Relaxed point defects in SSr3Te2 (P-3m1)

Each is one defect in a periodic cell, named by the atoms that it adds and removes. Nearby atoms may have rearranged, and its site needn't be the most stable one. Unless it was free, the lattice is the bulk crystal's, which may come from another functional.

One S vacancy (S8Sr27Te18, charge +2), loosely relaxed in r2SCAN+rVV10:
53
Lattice="-13.6506 0 0 -6.8253 -11.8217 0 -6.8253 3.9406 11.2143" pbc="T T T"
S -6.824 -3.94 0.017
Sr -9.097 -5.26 1.644
Sr -4.548 -5.259 1.644
Sr -6.822 -1.319 1.647
Sr -15.899 -9.185 1.652
Sr -11.398 -9.184 1.652
Sr -6.823 -8.943 1.729
Sr -13.647 -5.287 1.65
Sr -11.155 -1.441 1.726
Sr -2.491 -1.442 1.727
Te -18.241 -10.535 3.523
Te -9.058 -10.535 3.524
Te -13.648 -2.58 3.522
Te -13.648 -10.514 3.64
Te -15.923 -6.568 3.64
Te -11.373 -6.567 3.641
Te -6.822 -6.517 3.679
Te -9.057 -2.656 3.679
Te -4.591 -2.657 3.68
Sr -18.183 -7.91 5.601
Sr -13.648 -7.884 5.619
Sr -9.114 -7.909 5.602
Sr -15.891 -3.942 5.602
Sr -11.406 -3.942 5.603
Sr -6.823 -3.944 5.602
Sr -13.649 0 5.587
Sr -9.115 0.028 5.603
Sr -4.531 0.026 5.603
Te -22.707 -5.228 7.528
Te -18.241 -5.229 7.528
Te -20.474 -1.366 7.527
Te -15.925 -1.316 7.567
Te -11.373 -1.316 7.567
Te -13.65 2.63 7.567
Te -13.649 -5.303 7.687
Te -18.239 2.651 7.684
Te -9.057 2.653 7.685
Sr -24.806 -6.443 9.483
Sr -16.143 -6.441 9.482
Sr -20.474 1.063 9.481
Sr -20.474 -6.566 9.561
Sr -22.75 -2.626 9.564
Sr -18.198 -2.626 9.564
Sr -13.649 -2.596 9.559
Sr -15.899 1.3 9.557
Sr -11.398 1.301 9.557
S -15.92 -3.951 11.211
S -20.474 -3.943 11.191
S -11.377 -3.948 11.21
S -22.745 0.006 11.213
S -18.203 0.006 11.213
S -15.927 3.94 11.212
S -11.37 3.94 11.212

One S vacancy (S8Sr27Te18, charge +1, atomic moments summing to 0.2 μB), loosely relaxed in r2SCAN+rVV10:
53
Lattice="-13.6506 0 0 -6.8253 -11.8217 0 -6.8253 3.9406 11.2143" pbc="T T T"
S -6.823 -3.942 0.008
Sr -15.908 -9.191 1.645
Sr -11.389 -9.191 1.645
Sr -13.648 -5.276 1.645
Sr -9.1 -5.259 1.639
Sr -4.546 -5.259 1.639
Sr -6.823 -1.316 1.64
Sr -6.823 -9.065 1.677
Sr -11.262 -1.383 1.677
Sr -2.383 -1.382 1.676
Te -18.219 -10.522 3.574
Te -13.649 -10.511 3.632
Te -9.078 -10.521 3.574
Te -15.923 -6.57 3.631
Te -11.374 -6.57 3.632
Te -6.823 -6.548 3.647
Te -13.648 -2.605 3.573
Te -9.082 -2.64 3.647
Te -4.565 -2.64 3.646
Sr -18.188 -7.899 5.604
Sr -13.648 -7.884 5.615
Sr -9.109 -7.899 5.604
Sr -15.901 -3.942 5.603
Sr -11.396 -3.943 5.604
Sr -6.823 -3.942 5.603
Sr -13.649 0 5.593
Sr -9.108 0.016 5.603
Sr -4.538 0.017 5.603
Te -13.649 -5.278 7.634
Te -22.731 -5.244 7.563
Te -18.216 -5.243 7.563
Te -20.473 -1.336 7.562
Te -15.924 -1.314 7.575
Te -11.373 -1.314 7.574
Te -18.218 2.638 7.634
Te -13.649 2.628 7.574
Te -9.078 2.638 7.633
Sr -24.914 -6.502 9.532
Sr -16.034 -6.501 9.531
Sr -20.474 1.182 9.531
Sr -20.474 -6.568 9.568
Sr -22.751 -2.625 9.569
Sr -18.196 -2.624 9.569
Sr -13.648 -2.608 9.562
Sr -15.909 1.308 9.563
Sr -11.388 1.308 9.562
S -20.473 -3.942 11.199
S -15.925 -3.94 11.211
S -11.373 -3.939 11.211
S -18.198 -0.004 11.212
S -9.099 -0.004 11.212
S -15.919 3.939 11.211
S -11.379 3.939 11.211

One Te vacancy (S9Sr27Te17, charge +2), relaxed in r2SCAN+rVV10:
53
Lattice="-13.6506 0 0 -6.8253 -11.8217 0 -6.8253 3.9406 11.2143" pbc="T T T"
Sr -6.826 -9.201 1.611
Sr -13.651 -5.259 1.566
Sr -15.943 -9.194 1.652
Sr -11.36 -9.193 1.653
Sr -9.098 -5.276 1.652
Sr -4.554 -5.275 1.651
Sr -11.389 -1.308 1.651
Sr -6.825 -1.317 1.66
Sr -2.262 -1.309 1.653
Te -13.651 -10.492 3.617
Te -15.875 -6.539 3.592
Te -11.428 -6.539 3.593
Te -13.651 -2.692 3.593
Te -9.115 -2.64 3.62
Te -4.537 -2.641 3.619
Te -18.23 -10.497 3.659
Te -9.074 -10.497 3.659
Te -6.825 -6.602 3.661
Sr -18.068 -7.809 5.47
Sr -9.236 -7.808 5.468
Sr -13.651 -0.159 5.468
Sr -13.652 -7.89 5.625
Sr -15.933 -3.939 5.628
Sr -11.371 -3.939 5.629
Sr -6.825 -3.928 5.598
Sr -9.088 -0.009 5.597
Sr -4.565 -0.011 5.596
Te -22.706 -5.336 7.587
Te -18.246 -5.337 7.587
Te -13.652 -5.257 7.588
Te -20.477 -1.315 7.595
Te -15.882 -1.235 7.583
Te -11.422 -1.236 7.586
Te -18.115 2.622 7.588
Te -9.188 2.621 7.588
Sr -22.766 -2.635 9.549
Sr -18.188 -2.634 9.548
Sr -25.033 -6.566 9.572
Sr -15.92 -6.566 9.571
Sr -13.652 -2.634 9.569
Sr -20.477 1.327 9.552
Sr -20.476 -6.437 9.702
Sr -16.04 1.246 9.703
Sr -11.263 1.246 9.705
S -20.476 -3.94 11.207
S -15.932 -3.939 11.206
S -11.371 -3.938 11.207
S -18.205 -0.004 11.208
S -13.653 0.036 11.17
S -9.097 -0.004 11.209
S -15.894 3.919 11.17
S -11.41 3.921 11.169
S -6.827 3.93 11.208

One Te vacancy (S9Sr27Te17, charge +1, atomic moments summing to 0.2 μB), relaxed in r2SCAN+rVV10:
53
Lattice="-13.6506 0 0 -6.8253 -11.8217 0 -6.8253 3.9406 11.2143" pbc="T T T"
Sr -15.931 -9.197 1.641
Sr -11.372 -9.197 1.641
Sr -6.826 -9.2 1.62
Sr -13.651 -5.259 1.614
Sr -9.101 -5.266 1.641
Sr -4.551 -5.266 1.641
Sr -11.382 -1.316 1.641
Sr -2.27 -1.316 1.641
Sr -6.826 -1.317 1.656
Te -18.214 -10.505 3.634
Te -13.652 -10.501 3.62
Te -9.088 -10.506 3.634
Te -15.916 -6.571 3.621
Te -11.386 -6.571 3.621
Te -6.826 -6.583 3.633
Te -13.651 -2.639 3.621
Te -9.11 -2.636 3.619
Te -4.542 -2.636 3.619
Sr -18.183 -7.871 5.563
Sr -13.652 -7.888 5.614
Sr -9.121 -7.871 5.562
Sr -15.928 -3.944 5.613
Sr -11.375 -3.944 5.613
Sr -6.826 -3.932 5.595
Sr -13.652 -0.028 5.565
Sr -9.095 -0.006 5.597
Sr -4.558 -0.006 5.596
Te -22.727 -5.295 7.582
Te -18.226 -5.294 7.582
Te -13.651 -5.257 7.587
Te -20.478 -1.314 7.587
Te -15.903 -1.277 7.585
Te -11.4 -1.276 7.585
Te -18.155 2.624 7.585
Te -9.149 2.624 7.585
Sr -25.03 -6.566 9.571
Sr -15.924 -6.566 9.571
Sr -20.477 -6.537 9.613
Sr -22.758 -2.631 9.559
Sr -18.196 -2.63 9.559
Sr -13.651 -2.634 9.572
Sr -20.477 1.32 9.561
Sr -15.95 1.297 9.613
Sr -11.353 1.297 9.614
S -20.477 -3.959 11.197
S -15.931 -3.94 11.209
S -11.372 -3.94 11.209
S -18.189 0.007 11.196
S -13.652 0.019 11.189
S -9.114 0.007 11.196
S -15.906 3.926 11.19
S -11.397 3.927 11.19
S -6.826 3.934 11.209

One interstitial Te atom (S9Sr27Te19, charge -2), loosely relaxed in r2SCAN+rVV10:
55
Lattice="-13.6506 0 0 -6.8253 -11.8217 0 -6.8253 3.9406 11.2143" pbc="T T T"
S -11.383 -11.8 0.035
S -13.624 -7.858 0.027
S -9.134 -7.853 0.027
S -15.927 -3.96 0.029
S -11.373 -3.991 0.041
S -6.823 -3.951 0.027
Te -18.245 -10.666 0.491
Sr -9.078 -5.258 1.65
Sr -15.898 -9.179 1.681
Sr -11.38 -9.21 1.651
Sr -6.89 -9.145 1.709
Sr -13.673 -5.261 1.651
Sr -4.548 -5.174 1.675
Sr -6.727 -1.357 1.687
Sr -2.377 -1.362 1.689
Sr -11.366 -1.504 1.794
Te -13.634 -10.523 3.659
Te -9.127 -10.526 3.667
Te -11.374 -6.564 3.655
Te -15.936 -6.54 3.657
Te -6.814 -6.525 3.668
Te -13.707 -2.657 3.685
Te -9.04 -2.657 3.687
Te -4.551 -2.628 3.701
Te -11.375 1.321 3.987
Sr -22.708 -7.897 5.59
Sr -13.693 -7.898 5.585
Sr -20.412 -3.907 5.618
Sr -15.986 -3.913 5.614
Sr -11.374 -3.899 5.598
Sr -18.204 -0.034 5.617
Sr -18.2 -7.851 5.662
Sr -13.671 -0.007 5.666
Sr -9.079 -0.008 5.665
Te -22.611 -5.172 7.49
Te -13.784 -5.176 7.493
Te -18.204 2.529 7.507
Te -18.199 -5.218 7.614
Te -20.449 -1.313 7.621
Te -15.949 -1.313 7.622
Te -11.378 -1.31 7.591
Te -13.647 2.63 7.577
Te -9.103 2.63 7.569
Sr -11.363 -6.492 8.872
Sr -20.423 -6.595 9.596
Sr -15.982 -6.596 9.595
Sr -22.766 -2.575 9.604
Sr -18.203 -2.618 9.617
Sr -13.63 -2.578 9.608
Sr -20.528 1.324 9.61
Sr -15.876 1.332 9.612
Sr -11.369 1.333 9.593
S -11.368 -3.412 11.146
S -7.427 3.635 11.108
S -15.36 3.663 11.128

One interstitial Sr atom (S9Sr28Te18, charge +2), relaxed in r2SCAN+rVV10:
55
Lattice="-13.6506 0 0 -6.8253 -11.8217 0 -6.8253 3.9406 11.2143" pbc="T T T"
Sr -6.826 -8.746 1.542
Sr -10.993 -1.543 1.548
Sr -2.658 -1.541 1.547
Sr -15.878 -9.173 1.607
Sr -11.423 -9.172 1.607
Sr -13.65 -5.312 1.607
Sr -9.091 -5.252 1.646
Sr -4.559 -5.251 1.646
Sr -6.825 -1.329 1.646
Sr -13.65 0.009 2.541
Te -13.65 -10.511 3.609
Te -15.924 -6.571 3.608
Te -11.376 -6.571 3.608
Te -13.649 -2.749 3.646
Te -18.09 -10.449 3.653
Te -9.21 -10.448 3.653
Te -6.825 -6.499 3.705
Te -9.037 -2.666 3.706
Te -4.613 -2.666 3.706
Sr -13.65 -7.884 5.604
Sr -18.17 -7.828 5.646
Sr -9.13 -7.829 5.646
Sr -15.956 -3.994 5.645
Sr -11.344 -3.995 5.645
Sr -9.038 -0.004 5.648
Sr -4.613 -0.004 5.647
Sr -20.476 -3.944 5.72
Sr -13.65 -0.003 5.911
Te -20.475 -9.142 7.584
Te -22.751 -5.256 7.635
Te -18.201 -5.255 7.636
Te -13.651 -5.255 7.597
Te -20.475 -1.316 7.637
Te -15.973 -1.341 7.585
Te -11.329 -1.342 7.587
Te -18.201 2.626 7.599
Te -9.1 2.626 7.599
Sr -13.651 -2.593 9.514
Sr -15.898 1.3 9.514
Sr -11.403 1.3 9.515
Sr -25.013 -6.559 9.558
Sr -20.476 -6.56 9.586
Sr -15.94 -6.559 9.558
Sr -22.744 -2.633 9.586
Sr -18.208 -2.632 9.586
Sr -20.476 1.297 9.56
S -13.651 -7.88 11.057
S -20.476 -3.944 11.207
S -15.93 -3.895 11.198
S -11.371 -3.896 11.199
S -18.163 -0.029 11.199
S -13.65 -0.003 11.197
S -9.137 -0.03 11.199
S -15.884 3.919 11.201
S -11.418 3.919 11.201

S in place of one Sr atom (S10Sr26Te18, charge +2), relaxed in r2SCAN+rVV10:
54
Lattice="-13.6506 0 0 -6.8253 -11.8217 0 -6.8253 3.9406 11.2143" pbc="T T T"
S -15.931 -11.818 0.008
S -11.391 -11.813 0.011
S -18.208 -7.885 0.01
S -13.667 -7.884 0.017
S -9.122 -7.885 0.011
S -15.932 -3.953 0.011
S -11.392 -3.958 0.01
S -13.665 -0.002 0.044
Sr -11.385 -9.201 1.64
Sr -15.974 -9.214 1.661
Sr -6.829 -9.2 1.658
Sr -9.091 -5.251 1.66
Sr -13.67 -5.249 1.65
Sr -4.582 -5.25 1.66
Sr -11.377 -1.32 1.655
Sr -6.837 -1.34 1.656
Sr -2.293 -1.326 1.653
Te -13.658 -10.491 3.609
Te -15.924 -6.575 3.613
Te -11.401 -6.579 3.611
Te -6.839 -6.588 3.639
Te -9.115 -2.63 3.635
Te -4.556 -2.626 3.635
Te -13.66 -2.316 3.9
Te -15.653 1.133 3.928
Te -11.628 1.155 3.886
Sr -18.189 -7.864 5.61
Sr -13.664 -7.881 5.637
Sr -9.132 -7.857 5.618
Sr -15.954 -3.975 5.609
Sr -11.368 -3.967 5.619
Sr -6.837 -3.949 5.597
S -13.683 -0.007 5.63
Sr -9.071 -0.001 5.613
Sr -4.608 -0.001 5.613
Te -11.642 -1.151 7.329
Te -15.641 -1.131 7.29
Te -13.661 2.301 7.324
Te -22.752 -5.255 7.623
Te -18.222 -5.251 7.621
Te -13.663 -5.24 7.597
Te -20.483 -1.335 7.627
Te -18.207 2.618 7.601
Te -9.116 2.62 7.602
Sr -25.061 -6.581 9.578
Sr -20.492 -6.566 9.604
Sr -15.917 -6.58 9.576
Sr -22.78 -2.628 9.597
Sr -18.227 -2.643 9.616
Sr -13.655 -2.63 9.577
Sr -20.489 1.334 9.579
Sr -15.944 1.319 9.583
Sr -11.378 1.314 9.581
S -13.664 -0.006 11.186

S in place of one Sr atom (S10Sr26Te18, charge -2), loosely relaxed in r2SCAN+rVV10:
54
Lattice="-13.6506 0 0 -6.8253 -11.8217 0 -6.8253 3.9406 11.2143" pbc="T T T"
S -15.929 -11.801 0.042
S -11.375 -11.801 0.04
S -13.652 -7.844 0.024
S -15.902 -3.9 0.023
S -11.402 -3.9 0.024
S -6.827 -3.903 0.032
S -6.834 -10.236 0.424
Sr -15.999 -9.139 1.666
Sr -11.301 -9.14 1.667
Sr -9.089 -5.292 1.663
Sr -4.563 -5.293 1.664
Sr -13.652 -5.227 1.656
Sr -11.351 -1.269 1.721
Sr -6.826 -1.29 1.673
Sr -2.298 -1.268 1.72
Te -13.651 -10.468 3.625
Te -6.827 -6.596 3.616
Te -9.094 -2.625 3.649
Te -4.559 -2.625 3.649
Te -18.194 -10.488 3.67
Te -9.11 -10.488 3.674
Te -15.906 -6.521 3.676
Te -11.398 -6.521 3.675
Te -13.65 -2.612 3.671
Sr -22.723 -7.878 5.583
Sr -18.233 -7.879 5.581
Sr -13.652 -7.873 5.645
Sr -20.479 -4.016 5.585
Sr -18.168 0.047 5.613
Sr -9.137 0.047 5.611
Sr -13.651 0.07 5.588
Sr -15.935 -3.902 5.655
Sr -11.367 -3.904 5.656
Te -20.479 -1.342 7.501
Te -22.76 -5.255 7.618
Te -18.196 -5.253 7.617
Te -13.653 -5.231 7.578
Te -15.89 -1.283 7.625
Te -11.413 -1.284 7.624
Te -18.192 2.682 7.628
Te -13.652 2.662 7.649
Te -9.113 2.68 7.628
Sr -20.477 1.196 9.477
Sr -20.478 -6.519 9.623
Sr -22.73 -2.585 9.562
Sr -18.227 -2.583 9.561
Sr -15.942 1.333 9.611
Sr -11.363 1.331 9.61
Sr -25.095 -6.459 9.712
Sr -15.863 -6.459 9.706
Sr -13.651 -2.715 9.736
S -20.474 3.489 11.145
S -24.815 -3.749 11.153
S -16.139 -3.747 11.151

S in place of one Sr atom (S10Sr26Te18, charge -4), relaxed in r2SCAN+rVV10:
54
Lattice="-13.6506 0 0 -6.8253 -11.8217 0 -6.8253 3.9406 11.2143" pbc="T T T"
S -13.653 -7.874 0
S -15.921 -3.942 0.004
S -11.384 -3.941 0.004
S -6.825 -9.19 0.138
S -6.827 -3.911 0.062
S -9.08 -0.013 0.059
S -4.576 -0.015 0.061
Sr -13.652 -5.254 1.629
Sr -15.956 -9.143 1.658
Sr -11.349 -9.145 1.657
Sr -9.129 -5.309 1.659
Sr -4.523 -5.31 1.659
Sr -11.439 -1.311 1.662
Sr -6.828 -1.318 1.678
Sr -2.215 -1.313 1.661
Te -18.214 -10.5 3.631
Te -9.09 -10.501 3.63
Te -6.826 -6.588 3.628
Te -13.652 -10.501 3.653
Te -15.891 -6.544 3.696
Te -11.412 -6.547 3.694
Te -13.652 -2.668 3.697
Te -9.113 -2.635 3.657
Te -4.541 -2.635 3.655
Sr -22.722 -7.897 5.571
Sr -18.231 -7.898 5.572
Sr -20.477 -4.031 5.598
Sr -18.125 0.042 5.596
Sr -13.651 0.038 5.57
Sr -9.18 0.044 5.596
Sr -13.653 -7.902 5.669
Sr -15.94 -3.932 5.675
Sr -11.365 -3.932 5.675
Te -6.828 -1.313 7.406
Te -13.653 -5.261 7.483
Te -22.774 -5.301 7.635
Te -18.18 -5.302 7.634
Te -15.878 -1.302 7.629
Te -11.424 -1.303 7.63
Te -13.653 2.627 7.634
Te -18.169 2.664 7.628
Te -9.135 2.665 7.629
Sr -22.646 -2.56 9.484
Sr -18.309 -2.561 9.484
Sr -20.477 1.189 9.48
Sr -20.477 -6.556 9.628
Sr -15.934 1.31 9.63
Sr -11.37 1.311 9.629
Sr -25.27 -6.43 9.892
Sr -15.683 -6.43 9.893
Sr -13.652 -2.909 9.885
S -24.5 -3.636 11.203
S -16.453 -3.637 11.204
S -20.477 3.33 11.201

S in place of one Sr atom (S10Sr26Te18, charge +1, atomic moments summing to 0.6 μB), loosely relaxed in r2SCAN+rVV10:
54
Lattice="-13.6506 0 0 -6.8253 -11.8217 0 -6.8253 3.9406 11.2143" pbc="T T T"
S -13.664 -7.884 0.03
S -9.115 -7.905 0.028
S -2.289 -3.953 0.007
S -11.414 -3.942 0.034
S -13.67 -0.009 0.02
S -4.564 -0.008 0.002
Sr -9.104 -5.257 1.647
Sr -15.928 -9.196 1.673
Sr -11.323 -9.227 1.679
Sr -6.825 -9.211 1.662
Sr -4.578 -5.251 1.659
Sr -13.653 -5.221 1.67
Sr -11.377 -1.305 1.655
Sr -6.832 -1.332 1.66
Sr -2.28 -1.312 1.674
Te -18.215 -10.523 3.635
Te -13.62 -10.5 3.622
Te -11.397 -6.571 3.616
Te -6.851 -6.573 3.632
Te -15.912 -6.534 3.627
Te -9.109 -2.646 3.625
Te -4.556 -2.631 3.642
Te -13.654 -2.318 3.889
Te -15.702 1.163 3.875
Sr -18.201 -7.897 5.571
Sr -13.66 -7.883 5.629
Sr -9.134 -7.883 5.604
Sr -11.381 -3.96 5.605
Sr -6.836 -3.946 5.607
Sr -9.095 0.012 5.564
Sr -15.944 -3.929 5.65
Sr -18.22 -0.011 5.65
S -13.62 0.001 5.674
Te -11.713 -1.112 7.268
Te -13.674 2.253 7.304
Te -22.756 -5.255 7.62
Te -18.241 -5.301 7.604
Te -13.651 -5.253 7.605
Te -20.547 -1.328 7.612
Te -15.938 -1.311 7.604
Te -18.213 2.636 7.611
Te -9.123 2.617 7.592
Sr -25.049 -6.575 9.59
Sr -20.48 -6.556 9.612
Sr -15.926 -6.578 9.575
Sr -22.748 -2.64 9.617
Sr -18.227 -2.639 9.59
Sr -13.683 -2.63 9.584
Sr -20.491 1.322 9.576
Sr -15.959 1.299 9.586
Sr -11.388 1.311 9.575
S -22.726 -7.883 11.196
S -11.368 -3.916 11.196
S -13.656 0.001 11.205

S in place of one Sr atom (S10Sr26Te18, charge -1, atomic moments summing to 0.6 μB), relaxed in r2SCAN+rVV10:
54
Lattice="-13.6506 0 0 -6.8253 -11.8217 0 -6.8253 3.9406 11.2143" pbc="T T T"
S -15.933 -11.792 0.046
S -11.371 -11.791 0.044
S -13.651 -7.838 0.017
S -15.907 -3.908 0.015
S -11.397 -3.909 0.015
S -6.827 -3.909 0.035
S -6.842 -10.269 0.452
Sr -15.981 -9.11 1.632
Sr -11.318 -9.113 1.633
Sr -9.095 -5.285 1.656
Sr -4.559 -5.283 1.658
Sr -13.652 -5.219 1.653
Sr -11.358 -1.292 1.69
Sr -6.826 -1.293 1.66
Sr -2.294 -1.284 1.689
Te -13.652 -10.47 3.637
Te -6.827 -6.621 3.612
Te -18.208 -10.47 3.657
Te -9.097 -10.471 3.662
Te -15.91 -6.53 3.678
Te -11.392 -6.529 3.677
Te -13.651 -2.597 3.674
Te -9.101 -2.611 3.652
Te -4.553 -2.611 3.651
Sr -22.726 -7.848 5.615
Sr -18.228 -7.847 5.616
Sr -20.475 -4.015 5.579
Sr -18.166 0.023 5.636
Sr -13.653 0.046 5.633
Sr -9.135 0.026 5.638
Sr -13.651 -7.86 5.654
Sr -15.931 -3.908 5.653
Sr -11.373 -3.91 5.655
Te -20.479 -1.34 7.482
Te -22.76 -5.24 7.621
Te -18.195 -5.24 7.62
Te -13.652 -5.23 7.587
Te -15.893 -1.286 7.628
Te -11.411 -1.285 7.625
Te -18.189 2.669 7.616
Te -13.652 2.659 7.641
Te -9.115 2.668 7.616
Sr -20.478 1.176 9.476
Sr -20.478 -6.523 9.62
Sr -22.719 -2.579 9.563
Sr -18.236 -2.578 9.561
Sr -15.935 1.336 9.62
Sr -11.369 1.335 9.62
Sr -25.095 -6.459 9.716
Sr -15.865 -6.458 9.706
Sr -13.651 -2.728 9.758
S -24.807 -3.747 11.149
S -16.147 -3.745 11.147
S -20.471 3.471 11.127

S in place of one Sr atom (S10Sr26Te18, charge -3, atomic moments summing to 0.6 μB), relaxed in r2SCAN+rVV10:
54
Lattice="-13.6506 0 0 -6.8253 -11.8217 0 -6.8253 3.9406 11.2143" pbc="T T T"
S -13.636 -7.879 0.009
S -15.915 -3.964 0.019
S -11.372 -3.974 0.016
S -6.821 -3.937 0.032
S -9.091 -0.015 0.056
S -4.557 -0.018 0.054
S -7.021 -8.774 0.278
Sr -13.644 -5.274 1.646
Sr -15.931 -9.181 1.665
Sr -11.36 -9.195 1.677
Sr -9.066 -5.366 1.66
Sr -4.565 -5.366 1.661
Sr -11.41 -1.323 1.667
Sr -6.824 -1.335 1.671
Sr -2.227 -1.313 1.672
Te -18.209 -10.508 3.612
Te -13.648 -10.515 3.648
Te -9.091 -10.509 3.632
Te -9.097 -2.663 3.639
Te -4.549 -2.656 3.641
Te -15.896 -6.566 3.682
Te -11.392 -6.567 3.675
Te -6.821 -6.589 3.689
Te -13.646 -2.672 3.684
Sr -22.726 -7.91 5.597
Sr -18.222 -7.913 5.59
Sr -20.478 -4.023 5.628
Sr -18.141 0.036 5.6
Sr -13.647 0.039 5.556
Sr -9.153 0.031 5.584
Sr -13.643 -7.905 5.66
Sr -15.951 -3.942 5.652
Sr -11.347 -3.948 5.652
Te -13.653 -5.254 7.513
Te -6.825 -1.311 7.462
Te -22.793 -5.309 7.649
Te -18.17 -5.308 7.641
Te -15.892 -1.299 7.614
Te -11.393 -1.299 7.604
Te -13.647 2.608 7.641
Te -18.186 2.678 7.648
Te -9.11 2.66 7.633
Sr -22.658 -2.59 9.51
Sr -18.29 -2.585 9.496
Sr -20.47 1.226 9.529
Sr -20.481 -6.562 9.616
Sr -15.949 1.322 9.623
Sr -11.347 1.314 9.625
Sr -13.633 -2.711 9.68
Sr -25.316 -6.386 9.913
Sr -15.709 -6.447 9.855
S -24.581 -3.767 11.171
S -16.37 -3.772 11.162
S -20.466 3.508 11.189

Te in place of one Sr atom (S9Sr26Te19, charge +2), relaxed in r2SCAN+rVV10:
54
Lattice="-13.6506 0 0 -6.8253 -11.8217 0 -6.8253 3.9406 11.2143" pbc="T T T"
S -18.205 -7.892 0.004
S -13.655 -7.895 0.004
S -9.101 -7.894 0.004
S -15.926 -3.961 0.004
S -11.379 -3.96 0.005
S -13.655 -0.014 0.036
S -9.101 -0.008 0.002
S -4.554 -0.007 0.002
Sr -15.936 -9.21 1.625
Sr -11.376 -9.207 1.622
Sr -6.825 -9.203 1.632
Sr -13.653 -5.278 1.622
Sr -11.363 -1.334 1.625
Sr -2.294 -1.338 1.625
Sr -9.086 -5.263 1.656
Sr -4.57 -5.261 1.655
Sr -6.827 -1.345 1.65
Te -13.653 -10.497 3.596
Te -15.913 -6.589 3.602
Te -11.392 -6.588 3.605
Te -6.828 -6.602 3.636
Te -9.112 -2.637 3.628
Te -4.544 -2.635 3.629
Te -13.653 -2.471 3.771
Te -15.793 1.208 3.788
Te -11.511 1.211 3.784
Sr -18.177 -7.861 5.61
Sr -13.654 -7.891 5.626
Sr -9.129 -7.857 5.613
Sr -15.954 -3.99 5.607
Sr -11.353 -3.989 5.61
Sr -6.828 -3.958 5.595
Te -13.652 -0.014 5.611
Sr -9.047 -0.013 5.606
Sr -4.613 -0.013 5.607
Te -15.789 -1.228 7.428
Te -11.517 -1.23 7.431
Te -13.655 2.446 7.444
Te -22.741 -5.262 7.617
Te -18.215 -5.264 7.616
Te -13.654 -5.245 7.586
Te -20.48 -1.348 7.621
Te -18.196 2.607 7.592
Te -9.112 2.608 7.592
Sr -25.048 -6.586 9.57
Sr -20.479 -6.571 9.603
Sr -15.91 -6.586 9.567
Sr -22.754 -2.645 9.603
Sr -18.207 -2.647 9.606
Sr -13.652 -2.648 9.59
Sr -20.479 1.316 9.57
Sr -15.943 1.312 9.597
Sr -11.364 1.31 9.597
S -13.655 -0.016 11.186

Te in place of one Sr atom (S9Sr26Te19, charge +1, atomic moments summing to 0.6 μB), relaxed in r2SCAN+rVV10:
54
Lattice="-13.6506 0 0 -6.8253 -11.8217 0 -6.8253 3.9406 11.2143" pbc="T T T"
S -13.651 -7.893 0.002
S -9.106 -7.927 0.03
S -15.928 -3.955 0.006
S -11.414 -3.946 0.035
S -13.661 -0.017 0.018
S -4.552 -0.012 0
Sr -15.886 -9.181 1.614
Sr -11.358 -9.214 1.635
Sr -6.794 -9.208 1.636
Sr -13.654 -5.261 1.638
Sr -9.099 -5.27 1.638
Sr -11.349 -1.302 1.628
Sr -2.287 -1.333 1.633
Sr -4.565 -5.262 1.658
Sr -6.824 -1.34 1.654
Te -18.127 -10.484 3.56
Te -13.6 -10.512 3.614
Te -11.391 -6.585 3.609
Te -6.839 -6.592 3.632
Te -15.902 -6.54 3.622
Te -9.106 -2.649 3.624
Te -4.541 -2.635 3.636
Te -13.644 -2.461 3.77
Te -15.782 1.206 3.786
Sr -18.18 -7.902 5.566
Sr -13.658 -7.894 5.619
Sr -9.127 -7.87 5.611
Sr -20.475 -3.955 5.603
Sr -11.356 -3.98 5.61
Te -13.656 -0.017 5.611
Sr -9.083 0.009 5.562
Sr -15.952 -3.943 5.657
Sr -18.222 -0.036 5.66
Te -11.526 -1.232 7.434
Te -13.665 2.432 7.445
Te -22.744 -5.266 7.61
Te -18.23 -5.31 7.598
Te -13.643 -5.257 7.592
Te -20.529 -1.337 7.606
Te -18.201 2.621 7.6
Te -9.116 2.608 7.585
Te -16.005 -1.361 7.665
Sr -25.033 -6.579 9.584
Sr -20.478 -6.589 9.583
Sr -15.916 -6.586 9.564
Sr -18.242 -2.666 9.602
Sr -22.773 -2.636 9.586
Sr -13.689 -2.639 9.584
Sr -20.483 1.312 9.566
Sr -15.957 1.276 9.593
Sr -11.369 1.306 9.588
S -11.377 -3.92 11.19
S -13.645 -0.01 11.204
S -15.893 3.919 11.186

Te in place of one Sr atom (S9Sr26Te19, charge -1, atomic moments summing to 0.5 μB), relaxed in r2SCAN+rVV10:
54
Lattice="-13.6506 0 0 -6.8253 -11.8217 0 -6.8253 3.9406 11.2143" pbc="T T T"
S -15.897 -11.792 0.014
S -11.358 -11.801 0.042
S -13.648 -7.845 0.002
S -15.914 -3.92 0.01
S -11.391 -3.926 0.004
S -6.825 -3.917 0.028
Sr -15.93 -9.129 1.624
Sr -11.364 -9.114 1.627
Sr -11.404 -1.294 1.634
Te -20.875 -10.609 1.692
Sr -9.094 -5.302 1.66
Sr -4.575 -5.328 1.661
Sr -13.644 -5.241 1.652
Sr -2.329 -1.382 1.687
Sr -6.832 -1.294 1.665
Te -18.152 -10.462 3.637
Te -13.653 -10.479 3.641
Te -6.833 -6.624 3.609
Te -9.119 -2.608 3.621
Te -4.556 -2.634 3.647
Te -15.902 -6.54 3.662
Te -11.4 -6.525 3.672
Te -13.658 -2.627 3.655
Te -9.267 -10.401 3.806
Sr -6.817 -4.003 5.55
Sr -18.222 -7.841 5.601
Sr -9.076 -7.773 5.648
Sr -11.373 -3.902 5.635
Sr -13.657 0.042 5.597
Sr -9.117 0.014 5.628
Sr -13.647 -7.87 5.654
Sr -15.92 -3.925 5.652
Sr -18.243 -0.027 5.674
Te -20.506 -1.37 7.52
Te -18.18 -5.251 7.609
Te -22.711 -5.193 7.594
Te -13.635 -5.216 7.62
Te -15.891 -1.289 7.608
Te -11.417 -1.282 7.609
Te -18.166 2.651 7.588
Te -13.65 2.653 7.615
Te -9.118 2.662 7.619
Sr -18.221 -2.586 9.546
Sr -20.465 1.189 9.483
Sr -20.449 -6.535 9.597
Sr -24.947 -6.443 9.594
Sr -22.748 -2.575 9.574
Sr -15.928 1.33 9.601
Sr -11.381 1.333 9.599
Sr -15.861 -6.475 9.694
Sr -13.657 -2.683 9.726
S -6.596 3.745 10.784
S -24.846 -3.833 11.141
S -16.131 -3.795 11.135
